Relaxed structures: amorphous Zr54Ca46

A learned potential made each cell by melting and quenching, and DFT then relaxed it at 0 K.

A cell of the glass, with its volume free (46 Ca and 54 Zr atoms), relaxed in r2SCAN:
100
Lattice="14.7219 0 0 0 14.7219 0 0 0 14.7219" pbc="T T T"
Ca 12.075 7.984 0.071
Zr 11.294 13.623 0.117
Ca 1.243 8.137 0.201
Zr 5.518 13.02 0.549
Zr 12.956 11.211 0.669
Zr 1.054 11.525 1.091
Ca 13.462 1.912 1.19
Ca 3.199 5.06 1.225
Ca 6.818 4.443 1.354
Zr 8.403 13.417 1.474
Ca 10.603 4.572 1.59
Ca 4.568 1.275 1.936
Ca 5.588 8.098 1.853
Zr 1.761 14.106 2.234
Zr 3.778 11.658 2.444
Zr 10.687 0.296 2.547
Ca 9.637 8.75 2.494
Zr 13.418 13.611 2.518
Ca 14.299 5.571 2.602
Zr 6.953 11.075 2.615
Zr 10.785 11.949 2.801
Ca 13.315 9.169 3.32
Ca 2.254 8.829 3.411
Ca 7.891 1.477 3.608
Ca 1.42 2.515 3.687
Zr 5.768 13.302 4.083
Ca 12.169 2.475 4.538
Zr 1.666 11.955 4.56
Zr 8.487 12.782 4.644
Zr 3.184 14.5 4.712
Ca 8.151 5.192 4.867
Zr 4.636 10.604 4.99
Zr 13.384 11.792 4.987
Ca 4.834 3.146 5.166
Ca 11.689 6.347 5.216
Ca 4.718 6.845 5.328
Ca 7.869 9.057 5.29
Zr 11.255 13.961 5.334
Zr 14.71 14.521 5.29
Zr 10.631 10.955 5.819
Ca 0.679 7.375 6.085
Ca 9.407 1.903 6.732
Ca 14.467 3.825 6.673
Ca 6.245 0.288 7.01
Zr 3.541 12.602 7.078
Zr 1.02 10.586 7.199
Zr 6.449 11.475 7.169
Ca 2.323 1.366 7.493
Zr 3.795 9.362 7.55
Zr 9.259 13.022 7.523
Zr 12.528 12.545 7.732
Zr 13.25 0.749 7.774
Ca 12.6 9.053 7.84
Zr 6.527 8.208 7.951
Zr 0.719 13.366 8.138
Ca 2.796 5.327 8.155
Ca 9.627 6.629 8.226
Ca 6.569 4.634 8.498
Zr 8.668 10.063 8.677
Ca 11.471 3.379 9.099
Zr 10.81 0.001 9.249
Zr 1.473 8.507 9.278
Ca 13.793 5.995 9.593
Zr 2.64 11.334 9.797
Zr 14.3 10.982 9.941
Zr 7.83 12.786 9.927
Zr 4.584 7.383 9.981
Zr 5.769 10.264 10.036
Zr 11.038 11.535 9.956
Ca 4.672 13.993 10.019
Ca 0.158 2.373 10.398
Ca 3.908 2.741 10.446
Ca 8.045 1.521 10.565
Zr 13.22 13.752 10.589
Zr 7.473 7.763 10.72
Zr 1.464 13.993 11.184
Ca 10.943 8.344 11.275
Zr 2.929 9.139 11.845
Zr 8.486 10.537 11.76
Ca 2.349 5.768 12.009
Zr 10.17 13.448 11.965
Ca 9.889 4.784 12.138
Ca 14.258 8.51 12.057
Ca 12.024 1.542 12.44
Zr 4.904 11.803 12.439
Ca 6.016 4.899 12.458
Zr 12.561 11.519 12.596
Zr 1.036 11.391 12.71
Zr 5.313 8.377 12.822
Zr 7.669 13.045 13.105
Ca 5.389 0.959 13.188
Ca 13.629 4.886 13.397
Ca 1.829 2.045 13.813
Zr 2.745 13.401 13.98
Zr 14.407 13.795 13.983
Ca 8.413 7.45 14.085
Zr 10.01 11.023 14.343
Ca 8.881 1.566 14.412
Zr 6.892 10.424 14.354
Zr 3.727 10.4 14.576

A cell of the glass, with its volume free (46 Ca and 54 Zr atoms), relaxed in r2SCAN:
100
Lattice="14.7671 0 0 0 14.7671 0 0 0 14.7671" pbc="T T T"
Ca 10.613 13.851 0.055
Ca 9.52 7.451 0.299
Ca 7.586 11.139 0.44
Ca 5.5 8.029 0.723
Ca 2.313 0.209 0.885
Ca 7.326 4.741 0.904
Ca 8.57 1.52 1.502
Ca 14.736 4.756 1.525
Ca 13.479 1.114 1.554
Ca 13.355 8.5 1.713
Zr 4.242 5.22 2.467
Zr 5.342 2.299 2.559
Ca 2.129 8.138 2.668
Ca 10.858 5.105 2.814
Ca 1.257 11.603 2.826
Ca 4.871 13.456 2.872
Ca 12.366 12.455 3.137
Zr 2.505 2.798 3.235
Ca 8.749 12.949 3.515
Ca 9.706 9.184 3.729
Ca 5.347 9.988 3.8
Zr 6.721 6.524 3.914
Zr 7.843 3.812 4.102
Ca 10.911 1.358 4.19
Zr 1.628 5.318 4.202
Zr 7.014 1.002 4.364
Ca 0.721 14.676 4.403
Zr 14.227 3.214 4.451
Zr 13.524 6.139 4.663
Zr 4.789 3.757 5.127
Zr 4.042 6.948 5.204
Zr 4.01 0.812 5.434
Ca 13.313 9.699 5.393
Zr 9.447 6.354 5.81
Zr 11.629 4.149 5.911
Zr 3.141 12.639 5.857
Zr 6.325 13.563 5.947
Zr 2.191 9.97 6.034
Zr 7.888 10.732 6.279
Zr 1.962 3.121 6.394
Zr 10.434 11.901 6.362
Zr 12.37 14.035 6.452
Zr 1.019 7.079 6.569
Zr 6.522 8.121 6.566
Zr 9.132 0.046 6.743
Zr 8.897 3.299 6.82
Zr 6.555 5.273 6.815
Zr 5.093 10.856 6.941
Zr 14.329 1.5 6.962
Zr 0.181 12.29 6.959
Zr 14.196 4.559 7.245
Zr 12.427 6.983 7.179
Zr 6.538 1.668 7.265
Zr 10.213 9.066 7.294
Zr 3.389 5.392 7.734
Zr 11.575 1.877 7.939
Zr 3.318 8.327 8.026
Zr 1.828 14.465 8.039
Zr 4.222 2.592 8.17
Zr 12.518 11.291 8.34
Zr 4.536 13.948 8.278
Zr 10.376 5.054 8.492
Zr 0.312 9.518 8.531
Zr 7.434 12.88 8.541
Zr 8.344 7.084 8.803
Zr 2.773 11.286 8.826
Zr 6.787 9.778 9.063
Zr 10.661 13.934 9.108
Zr 5.64 6.867 9.344
Zr 13.65 14.361 9.286
Zr 9.656 11.091 9.365
Zr 9.297 2.053 9.548
Zr 7.152 4.03 9.486
Ca 1.124 2.464 9.674
Ca 0.845 6.447 10.033
Zr 0.352 12.24 10.037
Ca 11.841 8.431 10.311
Ca 12.727 3.977 10.422
Ca 5.972 1.001 10.633
Ca 3.805 4.372 11.027
Zr 12.171 12.093 11.11
Ca 5.418 11.975 11.296
Ca 3.749 8.756 11.374
Ca 2.566 14.416 11.624
Ca 9.711 5.541 11.727
Ca 11.895 0.808 11.9
Ca 8.779 13.225 11.858
Ca 8.195 9.241 11.954
Ca 0.258 9.743 12.227
Ca 6.361 6.153 12.518
Ca 8.192 2.457 12.758
Ca 0.408 2.771 13.24
Ca 13.167 6.53 13.308
Ca 14.283 13.094 13.746
Ca 11.375 10.409 13.88
Ca 2.304 6.507 14.025
Ca 4.192 3.119 14.355
Ca 11.345 3.474 14.428
Ca 5.955 14.496 14.357
Ca 3.396 11.227 14.49

A cell of the glass, with its volume free (46 Ca and 54 Zr atoms), relaxed in r2SCAN:
100
Lattice="14.7525 0 0 0 14.7525 0 0 0 14.7525" pbc="T T T"
Ca 14.503 1.721 0.283
Ca 10.913 8.185 0.314
Ca 2.536 10.639 0.382
Zr 6.674 0.659 0.453
Ca 7.506 10.338 0.546
Ca 2.487 4.956 0.662
Zr 9.668 4.943 0.918
Ca 4.816 7.944 1.181
Ca 6.198 4.334 1.551
Ca 5.082 12.868 1.818
Ca 13.71 11.721 1.882
Zr 8.632 13.571 1.938
Zr 11.657 14.543 1.891
Zr 8.675 2.131 2
Ca 0.5 8.017 2.045
Zr 11.668 2.869 2.214
Ca 1.671 14.107 2.41
Ca 0.218 3.989 3.028
Ca 8.198 7.173 3.192
Ca 10.321 10.53 3.29
Ca 11.954 6.445 3.392
Ca 3.571 2.345 3.531
Zr 6.599 0.714 3.702
Zr 9.521 4.107 3.898
Zr 13.591 0.925 4.028
Ca 3.386 6.176 4.05
Zr 10.466 1.098 4.326
Ca 2.663 10.938 4.301
Ca 6.559 10.369 4.353
Zr 6.536 3.652 4.794
Zr 11.807 13.21 4.784
Zr 8.568 13.34 4.919
Zr 12.459 3.525 5.146
Ca 13.716 9.853 5.243
Zr 14.67 13.079 5.269
Zr 5.204 13.255 5.294
Zr 2.508 14.543 5.679
Ca 0.086 5.996 6.018
Zr 0.809 2.474 6.067
Zr 8.275 1.519 6.259
Ca 6.105 6.932 6.261
Zr 5.216 1.459 6.435
Zr 3.846 4.178 6.655
Zr 9.843 4.25 6.765
Zr 12.405 1.081 6.859
Ca 11.19 7.274 6.919
Ca 2.574 8.399 7.01
Ca 9.468 10.704 7.153
Zr 1.609 12.011 7.506
Zr 7.161 13.538 7.528
Zr 10.164 13.951 7.488
Zr 6.93 3.937 7.634
Zr 12.959 12.603 7.637
Zr 0.416 14.693 7.911
Ca 5.307 10.625 8.013
Zr 4.281 13.811 8.045
Zr 12.592 4.303 8.061
Zr 2.778 1.799 8.412
Zr 10.041 2.103 8.8
Ca 13.857 9.299 8.822
Zr 14.656 2.683 8.88
Ca 1.886 5.4 9.039
Ca 8.175 7.135 9.136
Zr 6.688 1.271 9.182
Zr 12.497 0.223 9.611
Zr 4.823 3.691 9.55
Zr 10.614 5.118 9.623
Ca 4.884 7.118 10.098
Zr 14.589 12.617 10.129
Zr 2.613 13.35 10.304
Zr 8.789 14.088 10.345
Ca 2.252 10.084 10.416
Ca 11.317 11.802 10.497
Zr 7.91 3.898 10.571
Zr 5.935 13.429 10.667
Ca 13.679 6.221 10.764
Ca 7.976 10.619 10.845
Zr 0.535 0.706 10.947
Zr 12.668 3.088 11.016
Zr 3.952 1.069 11.116
Ca 10.847 8.255 11.352
Zr 9.941 1.872 11.699
Ca 1.436 3.613 12.076
Zr 6.767 1.153 12.266
Zr 10.424 4.923 12.415
Ca 5.028 10.208 12.584
Ca 5.077 4.337 12.779
Ca 2.185 7.374 12.865
Ca 12.521 14.436 12.9
Ca 13.954 9.87 13.014
Ca 7.651 6.921 13.19
Zr 7.751 13.217 13.248
Zr 4.74 13.513 13.184
Ca 1.208 13.278 13.387
Zr 8.339 3.289 13.724
Zr 11.477 2.84 14.028
Ca 10.666 11.805 14.282
Ca 13.413 5.514 14.394
Zr 9.635 0.495 14.461
Ca 3.479 1.438 14.568

A cell of the glass, with its volume free (46 Ca and 54 Zr atoms), relaxed in r2SCAN:
100
Lattice="14.7352 0 0 0 14.7352 0 0 0 14.7352" pbc="T T T"
Ca 0.975 3.252 0.238
Zr 3.444 12.844 0.233
Zr 8.487 11.835 0.291
Ca 7.037 2.431 0.734
Zr 6.099 13.474 0.759
Ca 12.373 1.871 0.945
Ca 13.574 8.84 1.13
Ca 2.808 9.639 1.464
Ca 3.657 1.215 1.603
Ca 9.594 14.555 1.585
Ca 9.446 9.085 1.875
Ca 11.373 5.486 1.996
Ca 0.368 13.878 2.092
Ca 3.911 4.965 2.304
Ca 6.234 7.626 2.334
Ca 12.101 12.04 2.281
Ca 6.159 11.086 3.209
Ca 0.41 6.042 3.5
Ca 3.378 13.019 3.834
Ca 8.06 4.134 3.903
Ca 6.661 0.306 3.982
Ca 14.356 2.128 4.052
Ca 0.392 10.769 4.139
Ca 11.854 8.344 4.534
Ca 9.483 11.832 4.506
Ca 10.548 1.228 4.816
Ca 3.215 8.542 4.998
Ca 3.267 2.287 5.158
Zr 13.132 13.702 5.28
Ca 8.52 7.607 5.65
Ca 5.249 5.547 5.915
Ca 11.706 4.697 5.951
Zr 12.505 11.044 6.258
Zr 1.159 14.178 6.384
Zr 3.176 11.518 6.754
Ca 6.16 9.97 6.866
Ca 14.296 7.84 7.019
Zr 13.21 1.193 7.076
Ca 0.523 4.009 7.146
Zr 10.84 13.378 7.125
Zr 4.199 14.159 7.074
Ca 7.451 13.358 7.219
Ca 6.317 2.036 7.326
Zr 0.586 11.041 7.418
Zr 9.967 10.215 7.589
Ca 2.554 6.651 8.007
Ca 8.314 4.983 8.259
Zr 11.088 7.579 8.276
Zr 2.637 1.489 8.387
Zr 13.594 13.188 8.471
Ca 9.807 1.508 8.612
Zr 5.664 7.432 8.932
Zr 2.151 13.34 9.04
Zr 12.914 10.031 9.144
Zr 3.042 9.688 9.238
Zr 8.329 8.152 9.261
Zr 14.613 1.488 9.432
Zr 4.943 11.999 9.428
Ca 12.301 3.871 9.52
Zr 7.896 11.117 9.536
Ca 4.427 4.082 9.581
Zr 10.524 12.372 9.815
Zr 4.889 0.169 10.151
Zr 13.05 7.155 10.19
Zr 12.18 0.096 10.585
Zr 0.915 8.302 10.628
Zr 8.055 14.074 10.586
Zr 0.77 11.286 10.694
Ca 0.943 4.703 10.911
Zr 10.686 9.304 10.926
Zr 3.773 7.241 11.119
Ca 10.031 5.994 11.293
Zr 5.854 9.533 11.261
Zr 0.362 14.138 11.349
Ca 7.163 2.673 11.412
Zr 2.427 1.654 11.502
Zr 6.704 6.608 11.568
Zr 12.595 11.923 11.627
Zr 3.172 12.831 11.95
Zr 8.874 11.548 12.214
Zr 13.916 1.83 12.415
Zr 6.039 12.537 12.4
Zr 13.478 9.111 12.509
Zr 2.995 9.846 12.573
Ca 10.393 2.604 12.805
Zr 10.435 14.025 12.852
Zr 4.765 0.487 13.243
Ca 4.343 4.25 13.33
Zr 8.001 8.913 13.318
Ca 13.009 5.492 13.357
Zr 7.834 14.583 13.514
Zr 5.121 7.77 13.729
Zr 13.198 13.801 13.827
Zr 10.86 8.125 13.863
Zr 11.355 10.991 13.924
Zr 0.624 11.61 13.885
Zr 1.458 14.639 13.914
Ca 1.591 7.015 14.003
Ca 8.287 5.76 14.567
Zr 5.612 10.451 14.573

A cell of the glass, with its volume free (46 Ca and 54 Zr atoms), relaxed in r2SCAN:
100
Lattice="14.7308 0 0 0 14.7308 0 0 0 14.7308" pbc="T T T"
Zr 13.252 10.98 0.001
Zr 13.789 14.043 0.156
Ca 1.654 7.624 0.502
Zr 12.181 7.987 0.626
Ca 4.731 1.966 0.722
Ca 8.197 3.701 0.726
Zr 1.289 11.777 0.876
Zr 14.382 2.11 1.033
Ca 7.912 11.553 1.045
Ca 8.683 7.673 1.12
Zr 11.193 12.831 1.679
Ca 2.001 4.14 1.84
Ca 11.509 4.358 1.852
Zr 1.834 14.594 1.909
Zr 11.087 10.015 2.235
Ca 8.917 0.455 2.405
Ca 5.191 5.845 2.424
Zr 12.21 0.872 2.466
Zr 14.154 9.382 2.553
Ca 3.702 11.041 2.819
Zr 14.008 12.531 2.938
Zr 14.229 6.192 2.983
Ca 5.423 13.989 3.254
Zr 11.696 7.438 3.491
Ca 6.511 8.991 3.92
Zr 13.783 3.243 4.044
Ca 2.576 7.895 4.042
Ca 6.361 2.755 4.104
Zr 14.68 0.531 4.269
Ca 8.867 11.769 4.511
Ca 2.741 2.244 4.64
Zr 11.564 13.78 4.557
Ca 8.489 5.805 4.685
Zr 0.894 10.812 4.836
Zr 2.106 13.547 4.775
Zr 12.535 10.67 4.943
Zr 0.986 5.266 5.122
Ca 10.232 2.815 5.168
Zr 12.7 5.485 5.647
Zr 14.137 8.043 5.552
Ca 9.898 8.823 5.884
Ca 8.067 0.074 6.143
Ca 4.313 5.355 6.148
Zr 13.916 13.046 6.262
Zr 12.712 1.23 6.375
Ca 5.261 11.533 6.505
Zr 0.233 3.178 7.03
Ca 4.428 0.404 7.204
Zr 1.014 0.438 7.44
Ca 6.565 7.911 7.484
Zr 0.033 10.289 7.538
Zr 2.021 12.347 7.507
Ca 2.777 8.594 7.643
Ca 6.931 3.203 7.841
Zr 12.124 7.652 7.776
Zr 0.224 6.092 7.943
Ca 10.888 13.62 7.933
Zr 12.355 3.883 8.174
Zr 12.098 10.701 8.445
Ca 9.452 5.773 8.688
Ca 8.494 10.74 8.665
Zr 10.23 2.01 8.789
Ca 2.896 3.334 8.852
Zr 13.251 1.214 9.273
Zr 14.316 13.003 9.28
Zr 14.052 8.491 9.783
Ca 7.514 14.409 9.771
Ca 5.238 5.754 10.047
Zr 14.61 3.907 10.215
Zr 12.42 6.076 10.228
Zr 1.307 10.719 10.306
Ca 3.737 13.175 10.343
Zr 11.139 8.91 10.546
Zr 1.136 0.628 10.673
Ca 4.6 9.651 10.747
Zr 10.589 12.186 10.838
Zr 11.797 3.165 11.217
Ca 1.848 7.053 11.314
Zr 10.273 0.623 11.46
Ca 8.283 3.45 11.502
Ca 4.866 1.689 11.588
Zr 13.178 11.026 11.623
Ca 7.887 8.017 11.716
Zr 12.994 14.126 11.777
Ca 7.599 11.637 12.235
Zr 0.993 12.789 12.596
Zr 14.095 2 12.744
Ca 2.313 3.769 12.844
Zr 13.3 8.34 12.773
Ca 10.498 6.02 13.078
Zr 1.251 9.996 13.158
Zr 10.67 10.081 13.486
Ca 5.489 5.522 13.575
Zr 10.861 13.185 13.571
Ca 7.79 0.244 13.756
Zr 1.723 0.665 13.832
Ca 13.852 5.114 13.884
Ca 4.234 12.943 14.121
Zr 11.491 1.482 14.221
Ca 4.99 9.184 14.523

A cell of the glass, with its volume free (46 Ca and 54 Zr atoms), relaxed in r2SCAN:
100
Lattice="14.7475 0 0 0 14.7475 0 0 0 14.7475" pbc="T T T"
Ca 9.19 3.75 0.084
Zr 11.275 13.085 0.158
Zr 0.467 7.572 0.26
Zr 8.762 11.205 0.362
Ca 8.302 0.289 0.693
Ca 1.055 1.274 0.654
Zr 6.023 10.069 0.717
Ca 12.14 1.614 1.081
Zr 3.275 8.475 1.132
Ca 4.534 0.602 1.247
Zr 3.721 11.828 1.191
Zr 9.613 8.326 1.265
Ca 2.815 4.902 1.723
Zr 12.866 8.284 1.744
Zr 1.002 10.306 1.737
Zr 14.27 13.01 1.735
Ca 6.444 7.005 1.797
Zr 11.426 10.822 1.984
Ca 13.901 4.893 2.403
Zr 6.42 12.556 2.53
Zr 9.337 12.77 2.933
Ca 10.135 5.377 3.128
Ca 6.38 3.526 3.282
Zr 0.9 7.8 3.276
Zr 2.297 13.4 3.265
Zr 4.864 9.901 3.36
Zr 8.023 10.002 3.446
Zr 11.962 13.607 3.405
Ca 9.699 1.628 3.647
Ca 14.447 1.189 3.942
Zr 10.842 8.491 4.081
Zr 13.517 10.077 4.112
Zr 2.112 10.559 4.453
Zr 14.566 12.738 4.671
Ca 3.763 7.276 5.036
Zr 4.657 12.33 5.044
Ca 3.16 1.292 5.084
Zr 13.481 7.28 5.137
Ca 7.519 6.922 5.203
Ca 6.62 0.356 5.337
Zr 10.783 11.433 5.265
Ca 12.382 3.641 5.62
Ca 1.214 4.665 5.569
Zr 7.73 12.067 5.7
Zr 5.964 9.779 6.528
Zr 2.124 12.897 6.51
Ca 10.801 14.656 6.526
Ca 8.593 3.42 6.808
Zr 12.01 9.266 6.81
Zr 0.404 9.681 6.818
Ca 4.967 4.018 6.876
Zr 8.916 9.565 6.885
Zr 13.076 12.212 7.111
Ca 10.653 6.352 7.37
Ca 0.019 0.627 7.471
Zr 3.156 10.295 7.463
Zr 5.179 12.516 7.862
Ca 14.344 6.718 8.409
Zr 10.685 11.659 8.44
Ca 3.316 7.025 8.691
Zr 7.723 11.585 8.749
Ca 8.024 0.241 8.92
Ca 7.11 7.133 8.962
Zr 0.334 12.161 8.987
Ca 3.848 0.687 9.108
Ca 12.078 2.92 9.111
Ca 1.364 3.474 9.284
Zr 13.202 9.794 9.383
Zr 5.131 10.022 9.648
Zr 1.458 9.507 10.059
Ca 12.506 14.077 10.091
Zr 2.96 12.191 10.16
Ca 10.065 9.098 10.25
Ca 5.147 4.228 10.523
Ca 8.841 4.007 10.65
Ca 11.937 6.19 10.921
Zr 5.866 12.546 11.027
Zr 1.032 14.673 11.417
Zr 0.405 11.639 11.871
Ca 9.209 12.814 11.867
Ca 1.151 6.155 11.961
Zr 12.084 11.34 11.969
Ca 6.694 1.18 12.256
Zr 13.739 8.789 12.31
Ca 7.361 9.913 12.309
Zr 3.866 14.157 12.364
Ca 10.634 1.261 12.478
Ca 13.838 2.901 12.471
Ca 2.835 2.63 12.715
Ca 4.504 7.428 12.714
Zr 4.004 11.054 12.855
Ca 8.426 6.765 13.099
Zr 1.73 9.443 13.351
Zr 13.585 13.891 13.427
Zr 11.06 9.259 13.867
Zr 6.072 12.829 14.163
Zr 1.646 12.987 14.181
Ca 5.75 4.087 14.257
Ca 12.062 5.892 14.311
Zr 13.694 10.863 14.466
